Relaxed structures from a DFT study of these cases:
- an O vacancy with added 2 H near the interface of amorphous Al2O3 on amorphous InGaZn4O7
- an O vacancy near the interface of amorphous Al2O3 on amorphous InGaZn4O7

They can include metastable forms and reference structures, such as a clean host or a free molecule. Learned potentials proposed many of the starting structures, and made any amorphous part.

A periodic cell (Al52Ga11H2In11O154Zn44, charge +4), relaxed in r2SCAN:
274
Lattice="11 0 0 0 11 0 0 0 25.5228" pbc="T T T"
O 2.195 0.304 0.014
Al 3.631 1.336 0.045
Zn 3.585 4.383 0.049
Zn 0.555 1.298 0.178
O 5.546 3.926 0.169
O 8.565 7.736 0.177
Zn 2.287 6.926 0.346
Al 10.693 4.567 0.369
Zn 10.527 7.891 0.404
Zn 5.108 8.623 0.377
Ga 6.66 0.483 0.487
In 7.554 5.809 0.648
O 7.01 9.712 0.591
O 3.227 8.811 0.78
Zn 8.616 2.313 1.375
O 3.008 5.577 1.455
O 6.027 7.184 1.454
O 3.938 1.88 1.706
O 10.417 1.554 1.822
O 6.878 1.354 2.095
O 7.754 3.98 2.059
O 0.883 7.588 2.094
In 7.75 8.444 2.132
In 5.699 3.182 2.225
O 10.853 4.462 2.175
Zn 4.476 6.491 2.383
Zn 1.374 5.693 2.577
O 8.735 6.614 2.603
Zn 2.375 8.872 2.586
Zn 10.654 10.888 2.752
Ga 3.04 0.935 3.023
O 9.522 9.349 3.014
O 1.646 10.66 3.006
Zn 0.337 2.751 3.158
O 4.865 4.849 3.361
Zn 10.461 7.635 3.466
In 8.959 4.796 3.608
O 3.788 7.875 3.619
O 6.958 9.562 3.707
Zn 6.29 0.531 3.76
O 4.367 10.915 3.791
O 2.141 2.364 3.89
O 5.407 2.421 4.29
Zn 5.244 8.919 4.411
O 1.969 5.42 4.467
O 10.2 3.336 4.735
In 3.452 3.81 4.667
Ga 8.659 10.002 4.662
O 10.288 0.155 4.805
Zn 5.762 5.705 4.834
O 0.928 8.357 4.83
Zn 1.08 10.306 4.989
O 9.922 6.319 5.081
Zn 2.604 7.274 5.056
O 7.563 4.924 5.244
O 7.662 0.479 5.366
O 6.363 7.325 5.585
Zn 4.256 0.472 5.655
In 0.371 4.82 5.739
Zn 9.391 1.617 5.865
Ga 8.138 6.802 5.919
In 6.477 3.086 5.951
O 8.87 8.669 5.961
O 2.386 0.191 6.158
O 4.785 4.482 6.167
O 5.019 9.708 6.193
In 10.779 7.957 6.552
Zn 1.361 1.67 6.658
O 1.833 3.545 6.666
O 3.249 7.655 6.839
Zn 6.599 10.737 6.853
O 5.39 1.451 6.987
O 8.12 2.592 7.155
Zn 5.277 8.056 7.184
O 0.55 6.137 7.422
Zn 2.787 9.56 7.363
O 10.653 1.51 7.519
O 0.812 9.326 7.65
O 8.646 6.746 7.757
Zn 4.648 5.053 7.986
Zn 2.286 6.774 8.234
Zn 4.199 1.139 8.486
Ga 1.94 3.76 8.52
O 5.582 6.695 8.528
O 6.68 9.69 8.461
Zn 0.014 10.845 8.494
Zn 6.959 2.181 8.647
Zn 9.682 2.869 8.566
Zn 10.175 5.697 8.848
In 8.25 8.475 8.925
O 3.814 10.284 8.885
O 5.894 3.907 8.985
Zn 7.208 5.579 9.032
O 2.696 2.187 9.072
O 3.05 5.085 9.139
O 0.34 3.932 9.396
O 8.736 4.467 9.419
O 9.433 10.078 9.573
O 5.628 1.391 9.905
O 2.492 7.586 9.94
O 8.555 2.011 10.064
Zn 5.668 10.314 10.108
O 1.103 10.944 10.125
O 10.494 7.058 10.207
Zn 5.449 7.348 10.349
O 7.482 7.179 10.413
Ga 5.383 3.094 10.617
In 2.786 9.574 10.573
Ga 8.528 0.31 10.737
In 2.096 1.625 10.964
Ga 1.105 7.184 11.04
Zn 10.747 9.783 11.117
Ga 8.444 3.623 11.165
Zn 3.416 5.222 11.165
O 4.737 8.91 11.238
Zn 0.356 4.394 11.305
O 7.092 10.51 11.451
O 6.699 3.938 11.591
Zn 9.007 6.892 11.564
O 3.893 3.292 11.71
O 9.607 4.94 11.923
O 3.012 0.113 12.037
O 9.829 0.212 12.047
O 4.917 6.196 11.954
O 1.151 8.756 11.998
O 1.666 5.717 12.091
O 0.723 2.671 12.184
O 9.386 8.544 12.58
Zn 6.489 5.442 12.787
Zn 7.654 9.318 12.782
Ga 10.21 1.727 12.903
O 8.547 2.515 12.891
Zn 4.714 7.937 12.949
Zn 0.009 8.566 13.581
Zn 4.454 3.49 13.693
O 7.948 6.339 13.669
Al 2.921 10.912 13.727
Zn 9.728 5.597 13.778
O 3.027 7.477 13.897
H 7.047 0.579 14.005
Al 2.033 6.025 14.003
Zn 1.515 2.777 14.104
O 6.368 8.487 14.08
O 2.719 4.364 14.172
O 3.062 1.544 14.254
O 0.281 6.727 14.291
O 0.127 1.374 14.414
O 6.356 4.098 14.429
O 4.13 9.855 14.478
Ga 8.079 3.25 14.551
O 1.55 9.93 14.63
O 7.199 10.807 14.567
O 9.828 3.945 14.754
Al 7.585 7.467 15.005
H 3.562 1.935 15.076
Al 2.898 8.704 15.121
Al 5.736 9.855 15.288
Al 0.36 0.075 15.525
O 4.257 2.892 15.833
O 9.11 7.824 15.844
O 7.93 1.961 15.867
O 1.915 5.97 15.949
O 9.726 10.415 15.857
Al 8.185 0.262 16.046
Al 6.084 4.976 16.029
O 4.403 5.481 16.023
Al 2.998 4.303 16.103
Al 0.324 6.742 16.135
O 1.394 3.256 16.186
O 6.696 6.598 16.201
Al 10.707 3.874 16.277
O 5.34 0.201 16.552
O 3.233 8.28 16.735
O 6.54 9.043 16.661
O 7.584 4.304 16.876
O 10.298 5.534 16.865
O 0.463 8.333 16.94
O 0.894 0.549 17.033
Al 9.786 8.99 16.953
Al 4.816 1.807 17.11
O 9.867 2.91 17.391
Al 3.512 6.374 17.423
Al 1.585 2.01 17.547
Al 7.991 2.617 17.618
Al 8.701 5.439 17.701
O 7.77 0.114 17.756
Al 6.407 7.535 17.803
O 3.265 1.558 17.936
O 3.078 4.592 17.898
Al 1.941 8.6 18.022
Al 6.122 10.331 18.007
O 6.129 2.555 18.093
O 5.03 6.536 18.41
O 7.772 6.649 18.567
O 2.369 7.038 18.627
O 9.493 9.453 18.631
O 2.33 10.07 18.845
O 1.081 2.926 18.944
O 5.879 8.865 19.01
O 8.725 1.951 19.199
Al 10.191 3.079 19.226
O 9.143 4.584 19.213
Al 8.966 0.179 19.292
O 5.168 0.273 19.31
Al 3.384 0.416 19.293
Al 2.501 4.131 19.497
Al 5.732 3.119 19.732
O 0.756 8.45 19.967
Al 10.01 8.522 20.044
O 3.937 3.069 20.113
O 6.448 4.713 20.067
O 1.131 5.239 20.092
Al 5.183 5.943 20.076
O 10.687 0.28 20.239
Al 8.136 5.656 20.234
Al 2.051 6.873 20.356
Al 1.21 10.174 20.405
O 9.335 7.016 20.467
O 3.566 5.557 20.631
Al 5.009 8.654 20.558
O 7.762 10.754 20.555
O 2.45 0.467 20.799
Al 6.146 0.373 20.931
O 10.555 3.014 21.015
O 3.285 8.307 20.953
O 5.939 2.107 21.158
O 5.866 7.184 21.151
Al 0.591 4.351 21.483
O 9.579 9.195 21.641
O 5.255 10.003 21.628
Al 10.766 1.402 21.714
Al 4.267 2.632 21.871
O 2.207 3.742 22.081
O 8.38 5.579 22.066
O 1.817 6.626 22.146
Al 9.052 7.317 22.203
Al 8.413 10.445 22.236
O 0.969 10.057 22.32
O 9.235 1.096 22.513
Al 3.302 5.324 22.535
Al 2.368 0.315 22.592
Al 2.963 8.067 22.745
O 3.984 1.138 22.776
O 4.73 4.093 22.816
O 6.829 0.32 22.945
O 1.078 1.588 22.987
O 10.794 4.818 23.002
O 7.636 7.985 22.969
O 4.219 6.837 23.132
Al 5.983 7.239 23.068
O 10.444 7.5 23.303
O 7.568 3.386 23.391
Al 8.968 4.585 23.366
Al 10.637 9.318 23.378
Al 5.061 10.556 23.385
Al 7.899 1.66 23.521
O 3.255 9.839 23.487
Al 0.819 6.349 23.681
Al 1.667 3.249 23.811
O 8.976 9.939 23.905
Al 6.06 4.234 23.989
O 2.299 5.096 24.112
O 5.76 8.872 24.089
O 6.548 5.903 24.194
O 1.942 7.858 24.231
Al 7.713 8.879 24.56
O 3.065 2.731 24.755
Al 2.138 9.558 25.026
O 5.058 0.4 25.085
O 0.426 3.152 25.144
O 0.312 9.55 25.089
O 8.019 1.463 25.248
O 9.08 4.713 25.154
O 0.356 6.133 25.452

A periodic cell (Al52Ga11H2In11O154Zn44, charge +4), relaxed in r2SCAN:
274
Lattice="11 0 0 0 11 0 0 0 25.5228" pbc="T T T"
O 2.203 0.303 0.002
Al 3.643 1.332 0.022
Zn 3.584 4.378 0.041
Zn 0.565 1.297 0.18
O 5.542 3.909 0.158
O 8.575 7.731 0.178
Al 10.701 4.559 0.367
Zn 2.294 6.933 0.355
Zn 10.537 7.882 0.404
Zn 5.117 8.623 0.376
Ga 6.673 0.481 0.481
In 7.561 5.808 0.639
O 7.025 9.71 0.585
O 3.237 8.814 0.783
Zn 8.619 2.316 1.369
O 3.012 5.573 1.449
O 6.032 7.183 1.457
O 3.956 1.867 1.683
O 10.419 1.555 1.816
O 7.748 3.987 2.046
O 6.887 1.354 2.088
O 0.894 7.586 2.097
In 7.756 8.444 2.128
In 5.694 3.179 2.211
O 10.853 4.459 2.173
Zn 4.478 6.487 2.382
Zn 1.378 5.685 2.57
O 8.742 6.617 2.607
Zn 2.382 8.881 2.587
Zn 10.653 10.884 2.734
Ga 3.046 0.942 3.001
O 9.525 9.348 3.008
O 1.647 10.669 2.997
Zn 0.338 2.745 3.157
O 4.849 4.838 3.357
Zn 10.467 7.64 3.459
In 8.955 4.795 3.596
O 3.791 7.875 3.618
O 6.965 9.575 3.697
Zn 6.283 0.536 3.75
O 2.154 2.379 3.84
O 4.358 10.911 3.786
O 5.416 2.414 4.265
Zn 5.26 8.909 4.394
O 1.96 5.432 4.464
O 10.181 3.338 4.723
In 3.431 3.807 4.677
Ga 8.659 10.018 4.654
O 10.281 0.161 4.789
Zn 5.765 5.684 4.817
O 0.926 8.39 4.831
Zn 2.589 7.286 5.043
Zn 1.079 10.353 4.977
O 9.916 6.333 5.083
O 7.566 4.918 5.238
O 7.669 0.504 5.361
O 6.351 7.312 5.561
Zn 4.239 0.43 5.653
In 0.359 4.816 5.727
Zn 9.419 1.629 5.855
In 6.488 3.062 5.918
Ga 8.129 6.813 5.901
O 8.853 8.683 5.96
O 2.377 0.165 6.196
O 4.795 4.461 6.162
O 5.07 9.706 6.178
In 10.768 7.962 6.532
O 1.813 3.549 6.631
O 3.213 7.674 6.837
Zn 1.444 1.634 6.914
Zn 6.619 10.751 6.851
O 5.376 1.451 6.969
Zn 5.235 8.053 7.147
O 8.109 2.602 7.168
O 0.531 6.14 7.417
Zn 2.705 9.541 7.404
O 10.623 1.499 7.534
O 0.746 9.301 7.712
O 8.615 6.761 7.753
Zn 4.644 5.063 7.962
Zn 2.259 6.792 8.244
Zn 4.148 1.077 8.425
Ga 1.917 3.796 8.485
O 5.557 6.716 8.499
O 6.708 9.758 8.493
Zn 10.956 10.84 8.526
Zn 6.935 2.185 8.638
Zn 9.659 2.87 8.554
Zn 10.161 5.714 8.843
O 2.542 2.095 8.862
In 8.261 8.511 8.924
O 3.785 10.242 8.895
O 5.898 3.955 9.036
Zn 7.209 5.656 8.967
O 3.04 5.097 9.094
O 0.311 3.953 9.375
O 8.684 4.488 9.409
O 9.395 10.122 9.638
O 5.572 1.374 9.838
O 2.47 7.588 9.963
O 8.522 2.038 10.092
Zn 5.654 10.308 10.122
O 1.083 10.978 10.133
O 10.451 7.073 10.202
Zn 5.423 7.357 10.325
O 7.456 7.205 10.39
Ga 5.175 3.052 10.479
In 2.764 9.59 10.618
Ga 8.486 0.342 10.802
In 2.087 1.672 10.919
Ga 1.054 7.217 11.043
Ga 8.48 3.655 11.119
Zn 3.356 5.219 11.177
O 4.726 8.898 11.25
Zn 10.731 9.898 11.173
Zn 0.353 4.394 11.299
O 3.626 3.246 11.389
O 7.022 10.596 11.52
Zn 8.966 6.953 11.567
O 6.6 3.684 11.666
O 9.578 4.969 11.88
O 4.923 6.151 11.897
O 3.009 0.155 12.032
O 1.115 8.797 11.982
O 9.784 0.31 12.114
O 1.618 5.732 12.088
O 0.702 2.698 12.184
H 6.76 3.052 12.394
O 9.334 8.613 12.551
Zn 7.593 9.339 12.808
Zn 6.375 5.46 12.9
Zn 4.676 7.913 12.95
Ga 10.19 1.832 12.978
O 8.506 2.635 12.983
Zn 10.963 8.657 13.557
Al 3.02 0.047 13.746
Zn 9.721 5.603 13.731
O 7.924 6.319 13.663
O 2.973 7.48 13.869
H 7.066 0.561 14.039
Al 1.992 6.006 13.979
Zn 1.663 2.724 14.105
Zn 4.46 3.153 14.14
O 6.343 8.439 14.088
O 2.814 4.372 14.163
O 0.201 6.827 14.195
O 3.29 1.639 14.303
O 0.184 1.421 14.427
O 6.328 4.085 14.37
O 4.15 9.858 14.45
O 1.59 10.013 14.616
O 7.214 10.767 14.572
Ga 8.129 3.37 14.752
O 9.925 3.991 14.753
Al 7.531 7.404 15.045
Al 2.875 8.742 15.065
Al 5.729 9.835 15.29
Al 0.392 0.107 15.528
O 1.664 5.85 15.825
O 9.761 10.404 15.827
O 8 1.919 15.895
O 9.084 7.813 15.856
Al 8.21 0.226 16.045
O 4.277 5.723 15.987
Al 0.163 6.801 16.032
Al 2.952 4.448 16.119
Al 5.861 4.848 16.06
O 1.498 3.246 16.192
O 4.654 3.29 16.151
O 6.684 6.459 16.227
Al 10.841 3.977 16.277
O 5.403 0.212 16.547
O 6.487 8.962 16.646
O 3.179 8.287 16.685
O 7.598 4.224 16.752
O 10.238 5.584 16.869
O 0.446 8.344 16.901
Al 9.778 9.001 16.951
O 0.896 0.559 17.056
Al 4.917 1.836 17.138
O 9.955 2.983 17.347
Al 1.647 2.008 17.525
Al 3.564 6.466 17.49
Al 8.084 2.61 17.628
Al 8.649 5.397 17.651
O 7.81 10.984 17.743
Al 6.42 7.484 17.806
O 3.332 1.555 17.895
O 3.044 4.713 17.902
Al 1.919 8.626 17.968
Al 6.139 10.29 18.003
O 6.267 2.48 18.184
O 5.064 6.505 18.454
O 7.778 6.608 18.573
O 2.398 7.112 18.646
O 9.542 9.413 18.646
O 2.317 10.072 18.83
O 1.153 2.926 18.934
O 5.9 8.832 19.015
O 8.864 1.872 19.114
Al 10.263 3.069 19.179
O 9.085 4.505 19.166
Al 9.016 0.12 19.285
O 5.179 0.235 19.303
Al 3.397 0.405 19.266
Al 2.529 4.165 19.495
Al 5.782 3.105 19.762
O 0.775 8.43 20.012
O 3.975 3.085 20.089
O 6.469 4.704 20.101
O 1.137 5.255 20.084
Al 5.202 5.926 20.123
Al 10.037 8.48 20.056
Al 8.162 5.62 20.223
O 10.719 0.244 20.259
Al 2.042 6.905 20.362
Al 1.236 10.155 20.415
O 9.368 6.969 20.466
O 7.786 10.757 20.547
O 3.571 5.56 20.636
Al 5.023 8.646 20.564
O 2.484 0.448 20.792
Al 6.161 0.356 20.916
O 10.582 3.011 20.979
O 3.299 8.314 20.968
O 5.943 2.083 21.177
O 5.875 7.181 21.175
Al 0.609 4.348 21.469
O 9.578 9.166 21.636
O 5.277 9.995 21.631
Al 10.777 1.402 21.696
Al 4.26 2.629 21.862
O 2.228 3.733 22.064
O 8.394 5.555 22.063
O 1.83 6.622 22.15
Al 9.061 7.294 22.203
Al 8.434 10.441 22.229
O 0.994 10.037 22.334
O 9.249 1.098 22.503
Al 3.309 5.323 22.534
Al 2.382 0.306 22.589
O 3.989 1.137 22.782
O 4.738 4.09 22.805
Al 2.978 8.065 22.755
O 6.852 0.301 22.95
O 1.088 1.585 22.967
O 10.811 4.793 22.996
O 7.652 7.959 22.983
O 4.227 6.829 23.144
Al 5.993 7.231 23.081
O 10.456 7.482 23.302
O 7.576 3.374 23.39
Al 8.981 4.566 23.364
Al 10.654 9.301 23.38
Al 5.079 10.549 23.382
Al 7.912 1.649 23.518
O 3.275 9.832 23.493
Al 0.834 6.338 23.683
Al 1.667 3.244 23.797
O 8.996 9.931 23.896
Al 6.065 4.22 23.983
O 2.3 5.085 24.103
O 5.775 8.863 24.091
O 6.554 5.888 24.199
O 1.952 7.852 24.236
Al 7.729 8.875 24.556
O 3.064 2.728 24.744
Al 2.148 9.555 25.024
O 5.073 0.394 25.077
O 0.431 3.144 25.139
O 0.322 9.539 25.095
O 8.037 1.455 25.244
O 9.09 4.707 25.15
O 0.367 6.125 25.454

A periodic cell (Al52Ga11H2In11O154Zn44, charge +4), relaxed in r2SCAN:
274
Lattice="11 0 0 0 11 0 0 0 25.5228" pbc="T T T"
O 2.207 0.291 0.022
Al 3.644 1.324 0.027
Zn 3.58 4.362 0.042
Zn 0.563 1.279 0.181
O 5.533 3.883 0.161
O 8.579 7.733 0.185
Zn 2.307 6.915 0.346
Al 10.708 4.544 0.368
Zn 10.542 7.873 0.398
Zn 5.118 8.623 0.37
Ga 6.678 0.482 0.481
In 7.571 5.811 0.641
O 7.031 9.712 0.586
O 3.239 8.801 0.788
Zn 8.617 2.325 1.369
O 3.008 5.56 1.456
O 6.03 7.183 1.459
O 3.94 1.871 1.691
O 10.413 1.554 1.82
O 6.878 1.355 2.093
O 7.739 3.986 2.053
O 0.883 7.582 2.095
In 7.745 8.446 2.13
In 5.685 3.175 2.212
O 10.848 4.454 2.177
Zn 4.476 6.485 2.376
Zn 1.368 5.689 2.57
O 8.733 6.618 2.608
Zn 2.373 8.87 2.583
Zn 10.636 10.883 2.735
Ga 3.023 0.935 2.995
O 9.508 9.352 3.017
O 1.629 10.659 2.994
Zn 0.32 2.745 3.162
O 4.85 4.836 3.359
Zn 10.451 7.637 3.449
In 8.939 4.799 3.602
O 3.78 7.863 3.621
Zn 6.261 0.52 3.737
O 6.944 9.568 3.706
O 4.337 10.908 3.78
O 2.131 2.366 3.86
O 5.378 2.398 4.282
Zn 5.23 8.915 4.413
O 1.943 5.43 4.472
O 10.162 3.339 4.733
In 3.418 3.813 4.657
Ga 8.64 10.02 4.656
O 10.268 0.163 4.801
Zn 5.739 5.711 4.822
O 0.916 8.375 4.821
Zn 1.068 10.33 4.965
O 9.893 6.335 5.083
Zn 2.587 7.284 5.055
O 7.54 4.933 5.236
O 7.641 0.501 5.369
Zn 4.229 0.489 5.636
O 6.322 7.332 5.59
In 0.335 4.829 5.734
Zn 9.37 1.631 5.854
In 6.463 3.074 5.913
Ga 8.102 6.822 5.909
O 8.835 8.687 5.956
O 4.776 4.467 6.149
O 2.361 0.192 6.174
O 4.995 9.737 6.179
In 10.742 7.963 6.517
O 1.782 3.54 6.631
Zn 1.345 1.654 6.751
O 3.217 7.672 6.847
Zn 6.574 10.757 6.853
O 5.351 1.466 7.016
O 8.061 2.607 7.175
Zn 5.263 8.116 7.21
O 0.477 6.148 7.43
Zn 2.741 9.561 7.358
O 10.593 1.511 7.522
O 0.776 9.278 7.676
O 8.585 6.778 7.753
Zn 4.635 5.111 7.926
Zn 2.194 6.825 8.216
O 6.614 9.665 8.443
Zn 4.095 1.085 8.459
Zn 9.607 2.89 8.54
Ga 1.877 3.772 8.484
O 5.531 6.736 8.538
Zn 10.937 10.814 8.45
Zn 6.856 2.226 8.652
Zn 10.112 5.758 8.885
In 8.246 8.526 8.94
O 3.758 10.234 8.913
O 2.541 2.127 8.975
O 3.005 5.108 8.993
Zn 7.183 5.678 8.973
O 5.842 3.994 9.066
O 0.271 3.959 9.361
O 8.65 4.509 9.404
O 9.364 10.168 9.548
O 5.482 1.425 9.903
O 2.426 7.453 10.036
O 8.447 2.086 10.067
Zn 5.61 10.308 10.117
O 1.032 10.857 10.073
O 10.351 7.18 10.21
O 7.467 7.204 10.388
Zn 5.513 7.426 10.371
Ga 5.162 3.118 10.525
In 2.728 9.536 10.62
Ga 8.471 0.381 10.739
In 1.89 1.558 10.886
Zn 3.313 5.696 10.903
Ga 8.482 3.696 11.131
Ga 0.927 7.225 11.1
Zn 10.63 9.844 11.153
Zn 0.363 4.386 11.281
O 4.667 8.898 11.265
O 3.524 3.432 11.352
O 7.065 10.5 11.389
O 6.577 3.669 11.716
Zn 8.871 7.072 11.691
O 9.601 5.023 11.831
O 4.936 6.158 11.881
O 2.946 0.159 12.006
O 9.816 0.409 11.997
O 1.102 8.818 11.973
O 1.588 5.733 12.075
O 0.719 2.711 12.18
H 3.484 3.662 12.307
H 6.788 3.011 12.411
O 9.343 8.759 12.578
Zn 6.349 5.446 12.942
Ga 10.198 1.856 12.99
O 8.565 2.733 12.977
Zn 4.72 7.914 12.991
Zn 7.666 9.671 13.016
O 7.95 6.323 13.617
Zn 10.984 8.766 13.595
Al 3.053 0.017 13.722
Zn 9.761 5.587 13.688
Al 1.981 5.946 13.941
O 2.97 7.421 13.881
Zn 1.722 2.689 14.14
O 2.904 4.32 14.095
O 0.195 6.9 14.138
O 6.335 8.398 14.065
O 3.379 1.616 14.241
Zn 4.671 2.968 14.34
O 0.25 1.384 14.377
O 6.356 4.067 14.414
O 4.165 9.83 14.444
O 1.611 9.998 14.604
O 7.22 10.71 14.614
Ga 8.214 3.381 14.796
O 10.006 4.04 14.774
Al 7.532 7.412 15.014
Al 2.895 8.711 15.048
Al 5.796 9.858 15.26
Al 0.415 0.105 15.531
O 1.44 5.618 15.726
O 9.108 7.831 15.814
O 9.795 10.416 15.797
O 8.134 1.933 15.926
Al 8.189 0.215 15.958
O 4.26 5.701 15.986
Al 0.036 6.862 15.952
Al 2.994 4.391 16.117
Al 5.887 4.851 16.096
O 1.601 3.162 16.178
O 6.711 6.444 16.209
O 4.707 3.277 16.267
Al 0.02 4.152 16.273
O 5.412 0.205 16.571
O 3.142 8.204 16.661
O 6.396 8.898 16.662
O 7.629 4.223 16.757
O 10.216 5.678 16.912
O 0.443 8.35 16.866
Al 9.773 9.036 16.932
O 0.924 0.532 17.064
Al 4.981 1.794 17.245
O 10.088 3.129 17.333
Al 1.678 1.977 17.538
Al 3.582 6.454 17.509
Al 8.188 2.636 17.613
Al 8.671 5.381 17.679
O 7.843 10.897 17.693
Al 6.427 7.462 17.809
O 3.358 1.526 17.927
O 3.008 4.726 17.889
Al 1.906 8.592 17.945
Al 6.159 10.237 17.976
O 6.36 2.463 18.233
O 5.087 6.456 18.453
O 7.776 6.585 18.588
O 9.579 9.382 18.646
O 2.418 7.107 18.663
O 2.323 10.024 18.824
O 8.998 1.824 19.01
O 1.216 2.9 18.956
O 5.915 8.804 19.043
Al 9.042 0.084 19.238
Al 10.336 3.082 19.152
O 9.066 4.461 19.189
O 5.201 0.219 19.283
Al 3.411 0.345 19.261
Al 2.552 4.156 19.499
Al 5.832 3.104 19.786
O 0.782 8.393 20.037
O 4.02 3.102 20.087
O 6.486 4.702 20.143
O 1.144 5.24 20.083
Al 5.213 5.914 20.141
Al 10.047 8.449 20.06
Al 8.168 5.599 20.241
O 10.744 0.206 20.271
Al 2.044 6.896 20.37
Al 1.251 10.118 20.422
O 9.379 6.94 20.477
O 7.817 10.778 20.529
O 3.577 5.556 20.642
Al 5.034 8.633 20.582
O 2.511 0.403 20.791
Al 6.178 0.342 20.883
O 10.602 2.998 20.963
O 3.309 8.308 20.984
O 5.963 2.062 21.189
O 5.877 7.168 21.197
Al 0.619 4.334 21.469
O 9.574 9.143 21.635
O 5.296 9.997 21.627
Al 10.79 1.388 21.678
Al 4.278 2.618 21.859
O 2.239 3.722 22.065
O 8.399 5.543 22.082
O 1.836 6.606 22.158
Al 9.065 7.281 22.211
Al 8.454 10.445 22.217
O 1.014 10.004 22.344
O 9.265 1.099 22.503
Al 3.315 5.312 22.541
Al 2.396 0.287 22.585
O 3.998 1.129 22.781
O 4.747 4.079 22.81
Al 2.982 8.057 22.764
O 6.874 0.284 22.963
O 1.099 1.565 22.956
O 10.82 4.771 23
O 7.659 7.936 23.001
Al 5.996 7.218 23.097
O 4.229 6.818 23.163
O 10.461 7.468 23.311
O 7.582 3.36 23.401
Al 8.99 4.549 23.373
Al 10.665 9.287 23.381
Al 5.094 10.552 23.378
Al 7.927 1.636 23.523
O 3.289 9.825 23.504
Al 0.838 6.323 23.685
Al 1.668 3.224 23.792
O 9.01 9.924 23.89
Al 6.07 4.204 23.992
O 2.304 5.072 24.109
O 5.782 8.86 24.092
O 6.55 5.873 24.219
O 1.954 7.844 24.241
Al 7.737 8.877 24.554
O 3.062 2.712 24.743
Al 2.152 9.548 25.028
O 5.079 0.394 25.081
O 0.432 3.126 25.139
O 0.327 9.534 25.1
O 9.095 4.694 25.16
O 8.051 1.448 25.252
O 0.373 6.11 25.458
